Relaxed surfaces of WGeAs (C2/m)

Miller indices refer to the conventional cell with roughly a = 9.3 Å, b = 3.3 Å, c = 7.7 Å, beta = 120.1°. A slab's termination, or an adsorbate's site, needn't be the most stable one. Unless it was free, the lattice is the bulk crystal's, which may come from another functional.

A (20-1) slab (4 As, 4 Ge and 4 W atoms), relaxed in RPBE:
12
Lattice="3.3311 0 0 1.6655 6.7585 0 0 0 22.2968" pbc="T T F"
Ge 3.331 0.955 7.519
As 1.666 4.031 7.548
W 3.331 5.847 8.347
W 1.666 1.957 9.345
As 3.331 3.819 9.934
Ge 1.666 6.738 10.273
Ge 1.666 1.649 12.023
As 3.331 4.568 12.362
W 1.666 6.431 12.951
W 3.331 2.541 13.95
As 1.666 4.357 14.748
Ge 1.666 0.674 14.777

A (20-1) slab with H added as an adsorbate (8 As, 8 Ge, 1 H and 8 W atoms), relaxed in RPBE with the first 12 atoms held:
25
Lattice="6.6622 0 0 1.6655 6.7585 0 0 0 22.2968" pbc="T T F"
Ge 3.331 0.955 6.269
Ge 6.662 0.955 6.269
As 1.666 4.031 6.298
As 4.997 4.031 6.298
W 3.331 5.847 7.097
W 6.662 5.847 7.097
W 1.666 1.957 8.095
W 4.997 1.957 8.095
As 3.331 3.819 8.684
As 6.662 3.819 8.684
Ge 1.666 6.738 9.023
Ge 4.997 6.738 9.023
Ge 5 1.634 10.737
Ge 1.672 1.644 10.769
As 3.339 4.569 11.106
As 6.665 4.555 11.113
W 1.665 6.425 11.712
W 5.006 6.424 11.72
W 3.343 2.51 12.686
W 6.661 2.497 12.692
Ge 1.671 0.655 13.538
As 1.674 4.323 13.491
As 4.999 4.315 13.451
Ge 5.001 0.623 13.599
H 4.998 0.089 15.061

A (20-1) slab with H added as an adsorbate (8 As, 8 Ge, 1 H and 8 W atoms), relaxed in RPBE with the first 12 atoms held:
25
Lattice="6.6622 0 0 1.6655 6.7585 0 0 0 22.2968" pbc="T T F"
Ge 3.331 0.955 6.269
Ge 6.662 0.955 6.269
As 1.666 4.031 6.298
As 4.997 4.031 6.298
W 3.331 5.847 7.097
W 6.662 5.847 7.097
W 1.666 1.957 8.095
W 4.997 1.957 8.095
As 3.331 3.819 8.684
As 6.662 3.819 8.684
Ge 1.666 6.738 9.023
Ge 4.997 6.738 9.023
Ge 1.656 1.652 10.785
Ge 4.99 1.653 10.784
As 3.327 4.579 11.144
As 6.649 4.577 11.112
W 1.652 6.435 11.677
W 4.992 6.445 11.714
W 6.651 2.556 12.699
W 3.321 2.569 12.759
Ge 1.618 0.689 13.476
Ge 5.027 0.695 13.492
As 1.617 4.393 13.513
As 5.023 4.385 13.54
H 3.314 2.544 14.495
